Relaxed structures from a DFT study of Si on Rh's site paired with one Rh vacancy in Rh2Si (Pnma)

They can include metastable forms and reference structures, such as a clean host or a free molecule. Learned potentials proposed many of the starting structures, and made any amorphous part.

A periodic cell (Rh62Si33), relaxed in r2SCAN:
95
Lattice="-10.9202 0 0 -5.4601 -7.8453 -7.3621 5.4601 -7.8453 7.3621" pbc="T T T"
Rh -13.496 -8.829 -5.933
Rh -8.055 -8.816 -5.909
Rh -10.769 -8.82 -5.138
Rh -5.329 -8.828 -5.092
Si -12.118 -10.795 -4.483
Si -12.134 -6.86 -4.472
Si -6.695 -10.797 -4.433
Si -6.677 -6.849 -4.421
Rh -9.067 -10.794 -4.194
Rh -3.576 -10.802 -4.225
Rh -9.056 -6.86 -4.167
Rh -3.589 -6.85 -4.213
Rh -12.759 -8.828 -3.2
Rh -7.352 -8.817 -3.163
Rh -12.779 -4.907 -3.152
Rh -7.353 -4.873 -3.153
Si -9.71 -8.823 -2.876
Si -4.217 -8.824 -2.929
Si -9.704 -4.873 -2.898
Si -4.236 -4.868 -2.944
Rh -5.605 -2.916 -2.278
Rh -11.027 -10.765 -2.232
Rh -5.588 -10.761 -2.247
Rh -11.043 -6.88 -2.228
Rh -5.616 -6.857 -2.214
Rh -11.073 -2.93 -2.202
Rh -2.847 -10.762 -1.488
Rh -2.865 -6.888 -1.499
Rh -8.281 -10.788 -1.383
Rh -8.352 -2.933 -1.438
Rh -2.85 -2.905 -1.445
Rh -8.237 -6.85 -1.293
Si -6.917 -8.8 -0.852
Si -1.515 -12.751 -0.768
Si -6.949 -12.72 -0.786
Si -1.42 -8.821 -0.833
Si -6.88 -4.96 -0.784
Si -1.529 -4.89 -0.769
Si -6.962 -0.977 -0.81
Si -1.529 -0.971 -0.758
Rh -4.55 -4.883 -0.553
Rh -10.06 -12.746 -0.528
Rh -4.594 -12.747 -0.536
Rh -4.586 -8.761 -0.489
Rh -10.084 -4.904 -0.516
Rh -4.597 -0.97 -0.528
Rh -9.981 -8.834 -0.419
Rh -10.081 -0.985 -0.428
Rh -6.334 -14.699 0.493
Rh -0.887 -10.788 0.503
Rh -0.902 -6.865 0.5
Rh -6.321 -2.961 0.494
Rh -0.865 -14.697 0.557
Rh -6.198 -10.706 0.612
Rh -0.871 -2.946 0.553
Si -3.811 -10.838 0.668
Si -3.881 -6.778 0.661
Si -9.398 -14.684 0.781
Si -3.966 -14.708 0.807
Si -9.445 -10.799 0.804
Si -9.474 -6.864 0.843
Si -9.39 -2.988 0.783
Si -3.946 -2.919 0.779
Rh -8.025 -12.697 1.412
Rh -2.58 -8.836 1.392
Rh -7.504 -8.434 1.449
Rh -8.003 -5.006 1.36
Rh -2.6 -12.738 1.476
Rh -2.607 -4.908 1.466
Si -5.069 -8.825 1.914
Rh -5.323 -12.781 2.241
Rh 0.14 -12.709 2.245
Rh 0.152 -8.814 2.248
Rh -5.349 -4.938 2.154
Rh 0.137 -4.934 2.25
Si -1.32 -10.77 2.877
Si -1.312 -6.873 2.875
Si -6.617 -6.793 2.942
Si -6.666 -10.819 2.951
Rh 1.909 -10.751 3.133
Rh -3.794 -10.648 3.101
Rh -3.826 -7.019 3.066
Rh 1.9 -6.872 3.19
Rh -7.284 -8.824 4.183
Rh -1.893 -8.815 4.172
Rh -7.283 -4.882 4.198
Rh -1.908 -4.932 4.195
Si -4.274 -4.934 4.416
Si 1.244 -4.901 4.449
Si 1.246 -8.82 4.455
Si -4.208 -8.831 4.64
Rh -0.146 -6.863 5.084
Rh -5.608 -6.876 5.161
Rh -2.902 -6.876 5.912
Rh 2.599 -6.855 5.938

A periodic cell (Rh62Si33), relaxed in r2SCAN:
95
Lattice="-10.9202 0 0 -5.4601 -7.8453 -7.3621 5.4601 -7.8453 7.3621" pbc="T T T"
Rh -13.513 -8.826 -5.955
Rh -8.057 -8.826 -5.907
Rh -10.77 -8.826 -5.144
Rh -5.342 -8.826 -5.119
Si -12.141 -10.8 -4.481
Si -12.141 -6.852 -4.481
Si -6.687 -10.794 -4.437
Si -6.687 -6.858 -4.437
Rh -9.057 -10.785 -4.169
Rh -3.6 -10.808 -4.248
Rh -9.056 -6.867 -4.169
Rh -3.6 -6.844 -4.248
Rh -12.77 -8.826 -3.241
Rh -7.35 -4.882 -3.153
Rh -7.33 -8.826 -3.142
Rh -12.793 -4.912 -3.149
Si -4.229 -8.826 -2.972
Si -9.704 -8.826 -2.888
Si -9.706 -4.863 -2.909
Si -4.254 -4.906 -2.915
Rh -11.058 -10.781 -2.243
Rh -5.585 -10.775 -2.239
Rh -11.058 -6.871 -2.243
Rh -5.585 -6.877 -2.239
Rh -11.073 -2.921 -2.244
Rh -5.616 -2.935 -2.241
Rh -2.863 -10.743 -1.517
Rh -2.863 -6.909 -1.517
Rh -8.365 -2.923 -1.47
Rh -8.293 -10.779 -1.354
Rh -8.293 -6.874 -1.354
Rh -2.871 -2.944 -1.428
Si -1.491 -8.826 -0.863
Si -6.945 -12.708 -0.774
Si -1.518 -12.745 -0.766
Si -6.951 -8.826 -0.778
Si -6.945 -4.944 -0.774
Si -1.518 -4.907 -0.766
Si -6.962 -0.981 -0.818
Si -1.544 -0.981 -0.774
Rh -10.072 -12.738 -0.521
Rh -4.587 -12.736 -0.521
Rh -10.076 -8.826 -0.492
Rh -4.533 -8.826 -0.505
Rh -10.072 -4.914 -0.521
Rh -4.587 -4.916 -0.521
Rh -10.097 -0.981 -0.46
Rh -4.595 -0.981 -0.515
Rh -6.344 -14.693 0.494
Rh -0.873 -14.702 0.539
Rh -0.981 -10.739 0.511
Rh -0.981 -6.913 0.511
Rh -6.344 -2.959 0.494
Rh -0.873 -2.95 0.539
Rh -6.15 -10.688 0.648
Rh -6.15 -6.965 0.648
Si -3.728 -10.83 0.658
Si -3.728 -6.822 0.658
Si -9.403 -14.68 0.751
Si -3.972 -14.711 0.804
Si -9.501 -10.766 0.821
Si -9.501 -6.886 0.821
Si -9.403 -2.972 0.751
Si -3.972 -2.941 0.804
Rh -8.026 -12.668 1.41
Rh -8.026 -4.984 1.41
Rh -2.604 -12.76 1.48
Rh -8.021 -8.826 1.453
Rh -2.604 -4.892 1.48
Si -4.862 -8.826 1.854
Rh 0.12 -12.707 2.23
Rh 0.12 -4.945 2.23
Rh -5.321 -12.773 2.257
Rh 0.142 -8.826 2.254
Rh -5.321 -4.88 2.257
Si -6.718 -10.821 2.944
Si -1.274 -10.77 2.898
Si -1.274 -6.882 2.898
Si -6.718 -6.831 2.944
Rh -3.72 -10.625 3.044
Rh -3.72 -7.027 3.044
Rh 1.85 -10.784 3.183
Rh 1.85 -6.868 3.183
Rh -7.321 -8.826 4.159
Rh -1.858 -8.826 4.158
Rh -7.332 -4.895 4.213
Rh -1.89 -4.925 4.209
Si 1.206 -4.901 4.447
Si 1.213 -8.826 4.467
Si -4.246 -4.944 4.453
Si -4.188 -8.826 4.609
Rh -5.613 -6.886 5.118
Rh -0.156 -6.871 5.121
Rh -2.905 -6.883 5.892
Rh 2.589 -6.862 5.934

A periodic cell (Rh62Si33), relaxed in r2SCAN:
95
Lattice="-10.9202 0 0 -5.4601 -7.8453 -7.3621 5.4601 -7.8453 7.3621" pbc="T T T"
Rh -13.516 -8.827 -5.957
Rh -8.068 -8.827 -5.891
Rh -10.775 -8.827 -5.136
Rh -5.354 -8.827 -5.102
Si -12.138 -10.786 -4.482
Si -12.138 -6.867 -4.482
Si -6.693 -10.799 -4.429
Si -6.693 -6.854 -4.43
Rh -9.057 -10.786 -4.185
Rh -3.59 -10.796 -4.228
Rh -9.057 -6.868 -4.185
Rh -3.59 -6.857 -4.228
Rh -12.771 -8.827 -3.204
Rh -7.368 -4.87 -3.158
Rh -7.32 -8.827 -3.112
Rh -12.779 -4.909 -3.141
Si -9.692 -8.827 -2.874
Si -4.235 -8.827 -2.939
Si -9.725 -4.864 -2.901
Si -4.237 -4.89 -2.935
Rh -5.588 -10.807 -2.252
Rh -5.589 -6.846 -2.252
Rh -5.599 -2.915 -2.298
Rh -11.039 -10.771 -2.237
Rh -11.039 -6.882 -2.236
Rh -11.101 -2.894 -2.222
Rh -2.864 -10.755 -1.492
Rh -2.864 -6.898 -1.492
Rh -8.38 -2.921 -1.451
Rh -2.844 -2.852 -1.507
Rh -8.299 -10.789 -1.381
Rh -8.299 -6.864 -1.381
Si -6.944 -12.754 -0.795
Si -1.533 -12.758 -0.769
Si -1.422 -8.827 -0.84
Si -6.944 -4.899 -0.795
Si -1.533 -4.895 -0.768
Si -6.949 -0.981 -0.833
Si -1.56 -0.981 -0.773
Si -7.051 -8.826 -0.67
Rh -4.565 -12.794 -0.557
Rh -4.565 -4.859 -0.557
Rh -10.07 -12.736 -0.511
Rh -4.632 -8.827 -0.528
Rh -10.07 -4.917 -0.511
Rh -10.126 -0.981 -0.45
Rh -4.58 -0.981 -0.534
Rh -9.976 -8.827 -0.409
Rh -6.328 -14.715 0.482
Rh -0.907 -14.696 0.532
Rh -6.214 -10.808 0.539
Rh -0.889 -10.784 0.499
Rh -0.889 -6.869 0.499
Rh -6.214 -6.845 0.539
Rh -0.907 -2.957 0.532
Rh -6.328 -2.938 0.482
Si -3.835 -10.853 0.658
Si -3.834 -6.8 0.658
Si -9.427 -14.687 0.773
Si -3.939 -14.726 0.771
Si -9.449 -10.809 0.815
Si -9.449 -6.844 0.815
Si -9.427 -2.966 0.773
Si -3.939 -2.928 0.771
Rh -8.034 -12.722 1.42
Rh -2.592 -8.827 1.385
Rh -8.034 -4.932 1.419
Rh -2.611 -12.733 1.471
Rh -2.611 -4.92 1.471
Rh -7.427 -8.826 1.933
Si -5.029 -8.827 1.925
Rh -5.333 -12.785 2.235
Rh 0.176 -8.827 2.247
Rh -5.333 -4.868 2.236
Rh 0.12 -12.732 2.255
Rh 0.12 -4.922 2.255
Si -1.312 -10.772 2.871
Si -1.312 -6.881 2.871
Si -6.643 -10.825 2.981
Si -6.644 -6.828 2.981
Rh -3.798 -10.659 3.092
Rh -3.798 -6.994 3.092
Rh 1.909 -10.757 3.153
Rh 1.909 -6.896 3.153
Rh -1.893 -8.827 4.155
Rh -7.319 -4.899 4.221
Rh -1.908 -4.938 4.205
Si 1.344 -8.827 4.449
Si 1.223 -4.918 4.427
Si -4.265 -4.944 4.461
Si -4.2 -8.827 4.618
Rh -5.641 -6.914 5.14
Rh -0.139 -6.893 5.064
Rh 2.616 -6.956 5.855
Rh -2.92 -6.887 5.911

A periodic cell (Rh62Si33), relaxed in r2SCAN:
95
Lattice="-10.9202 0 0 -5.4601 -7.8453 -7.3621 5.4601 -7.8453 7.3621" pbc="T T T"
Rh -13.518 -8.842 -5.963
Rh -8.058 -8.829 -5.91
Rh -10.772 -8.823 -5.133
Rh -5.343 -8.829 -5.123
Si -12.157 -10.779 -4.495
Si -6.669 -10.798 -4.454
Si -12.152 -6.877 -4.481
Si -6.663 -6.857 -4.431
Rh -9.039 -10.774 -4.182
Rh -3.611 -10.797 -4.242
Rh -9.029 -6.879 -4.18
Rh -3.601 -6.86 -4.236
Rh -12.786 -8.834 -3.205
Rh -7.346 -4.877 -3.161
Rh -7.321 -8.83 -3.146
Rh -12.771 -4.915 -3.129
Si -9.695 -8.828 -2.883
Si -4.244 -8.826 -2.938
Si -9.697 -4.901 -2.878
Si -4.225 -4.889 -2.913
Rh -5.608 -2.909 -2.293
Rh -11.054 -10.782 -2.244
Rh -5.586 -10.794 -2.248
Rh -11.054 -6.883 -2.25
Rh -5.592 -6.856 -2.237
Rh -2.867 -10.76 -1.485
Rh -2.861 -6.886 -1.492
Rh -8.398 -2.935 -1.469
Rh -2.844 -2.895 -1.451
Rh -8.294 -10.791 -1.383
Rh -8.291 -6.855 -1.381
Si -6.941 -12.741 -0.784
Si -1.51 -12.742 -0.77
Si -6.962 -8.825 -0.791
Si -1.48 -8.83 -0.82
Si -6.944 -4.913 -0.789
Si -1.534 -4.894 -0.759
Si -6.957 -0.986 -0.829
Si -1.554 -0.991 -0.767
Rh -4.567 -12.78 -0.545
Rh -10.049 -12.731 -0.49
Rh -10.042 -8.825 -0.489
Rh -4.576 -8.825 -0.522
Rh -10.102 -4.926 -0.536
Rh -4.581 -4.888 -0.533
Rh -10.129 -0.965 -0.478
Rh -4.588 -0.976 -0.527
Rh -6.334 -14.712 0.49
Rh -0.889 -14.685 0.544
Rh -0.906 -10.778 0.519
Rh -0.909 -6.884 0.516
Rh -0.892 -2.955 0.527
Rh -6.329 -2.941 0.475
Rh -6.184 -10.747 0.586
Rh -6.19 -6.925 0.633
Si -3.813 -10.849 0.699
Si -3.806 -6.813 0.683
Si -9.436 -2.965 0.737
Si -9.418 -14.703 0.766
Si -3.95 -14.724 0.784
Si -9.445 -10.766 0.831
Si -9.447 -6.869 0.802
Si -3.953 -2.931 0.786
Rh -8.011 -12.703 1.429
Rh -7.98 -8.841 1.445
Rh -2.637 -8.849 1.446
Rh -8.037 -4.936 1.398
Rh -2.612 -12.733 1.486
Rh -2.605 -4.903 1.472
Si -5.185 -8.833 2.005
Rh 0.131 -4.937 2.231
Rh -5.305 -12.813 2.267
Rh 0.144 -12.7 2.261
Rh 0.151 -8.839 2.296
Rh -5.324 -4.841 2.251
Si -6.644 -10.944 2.897
Si -1.342 -10.772 2.889
Si -1.311 -6.879 2.89
Si -6.672 -6.764 2.958
Rh -3.772 -6.963 3.109
Rh 1.94 -10.767 3.195
Rh -3.864 -10.668 3.212
Rh 1.911 -6.893 3.164
Rh -6.924 -8.918 4.045
Rh -1.944 -8.829 4.167
Rh -7.351 -4.87 4.217
Rh -1.879 -4.925 4.203
Si 1.199 -4.921 4.428
Si 1.383 -8.833 4.484
Si -4.23 -4.901 4.469
Si -4.284 -8.812 4.619
Rh -0.147 -6.908 5.075
Rh -5.604 -6.804 5.163
Rh -2.898 -6.874 5.913
Rh 2.622 -6.93 5.88

A periodic cell (Rh62Si33), relaxed in r2SCAN:
95
Lattice="-10.9202 0 0 -5.4601 -7.8453 -7.3621 5.4601 -7.8453 7.3621" pbc="T T T"
Rh -13.508 -8.84 -5.938
Rh -8.052 -8.82 -5.92
Rh -10.768 -8.807 -5.13
Rh -5.331 -8.84 -5.126
Si -12.145 -10.781 -4.48
Si -12.13 -6.845 -4.478
Si -6.682 -10.801 -4.446
Si -6.657 -6.873 -4.444
Rh -9.05 -10.776 -4.186
Rh -3.6 -10.806 -4.222
Rh -9.024 -6.855 -4.175
Rh -3.591 -6.861 -4.241
Rh -12.768 -8.828 -3.196
Rh -7.328 -8.83 -3.156
Rh -7.281 -4.887 -3.166
Rh -12.824 -4.922 -3.139
Si -4.231 -8.835 -2.96
Si -9.702 -8.821 -2.892
Si -4.274 -4.894 -2.931
Si -9.609 -4.837 -2.9
Rh -11.042 -6.851 -2.258
Rh -11.007 -2.964 -2.31
Rh -5.617 -2.905 -2.251
Rh -11.048 -10.793 -2.243
Rh -5.597 -10.796 -2.238
Rh -5.572 -6.891 -2.239
Rh -2.868 -10.773 -1.475
Rh -2.858 -6.891 -1.504
Rh -8.375 -2.955 -1.474
Rh -2.855 -2.901 -1.463
Rh -8.282 -10.779 -1.364
Rh -8.289 -6.849 -1.382
Si -1.506 -12.756 -0.758
Si -6.958 -12.735 -0.782
Si -6.951 -8.818 -0.808
Si -1.517 -8.832 -0.795
Si -6.951 -4.896 -0.784
Si -1.532 -4.908 -0.765
Si -6.97 -0.982 -0.812
Si -1.53 -0.977 -0.797
Rh -4.595 -12.759 -0.502
Rh -10.042 -12.741 -0.508
Rh -10.078 -8.815 -0.513
Rh -4.556 -8.828 -0.548
Rh -10.083 -4.912 -0.517
Rh -4.579 -4.884 -0.541
Rh -10.09 -0.999 -0.476
Rh -4.596 -0.969 -0.522
Rh -6.353 -14.708 0.496
Rh -0.855 -14.707 0.535
Rh -0.907 -10.789 0.516
Rh -0.931 -6.886 0.518
Rh -0.893 -2.959 0.529
Rh -6.322 -2.937 0.491
Rh -6.196 -6.906 0.601
Si -3.81 -10.877 0.744
Rh -6.155 -10.692 0.665
Si -3.786 -6.824 0.664
Si -9.389 -14.701 0.755
Si -3.976 -14.708 0.81
Si -9.45 -10.761 0.805
Si -9.471 -6.873 0.805
Si -9.423 -2.968 0.768
Si -3.943 -2.927 0.781
Rh -8.007 -12.682 1.43
Rh -8.024 -8.807 1.415
Rh -8.034 -4.94 1.408
Rh -2.602 -12.727 1.504
Rh -2.69 -8.951 1.477
Rh -2.618 -4.918 1.481
Si -5.215 -8.755 1.87
Rh 0.144 -12.725 2.229
Rh -5.326 -4.855 2.247
Rh 0.124 -4.937 2.248
Rh -5.279 -12.738 2.332
Rh 0.114 -8.819 2.271
Si -6.712 -10.863 2.941
Si -1.33 -10.794 2.894
Si -1.335 -6.885 2.897
Si -6.696 -6.756 2.942
Rh -3.832 -7.049 3.095
Rh 1.865 -10.762 3.173
Rh 1.877 -6.871 3.168
Rh -7.189 -8.813 4.074
Rh -1.914 -8.861 4.165
Rh -7.339 -4.877 4.224
Rh -1.904 -4.933 4.203
Si -4.252 -4.932 4.45
Si 1.294 -8.813 4.469
Si 1.205 -4.914 4.465
Si -4.224 -8.905 4.574
Rh -0.153 -6.873 5.094
Rh -5.618 -6.851 5.164
Rh -2.904 -6.89 5.89
Rh 2.591 -6.88 5.923
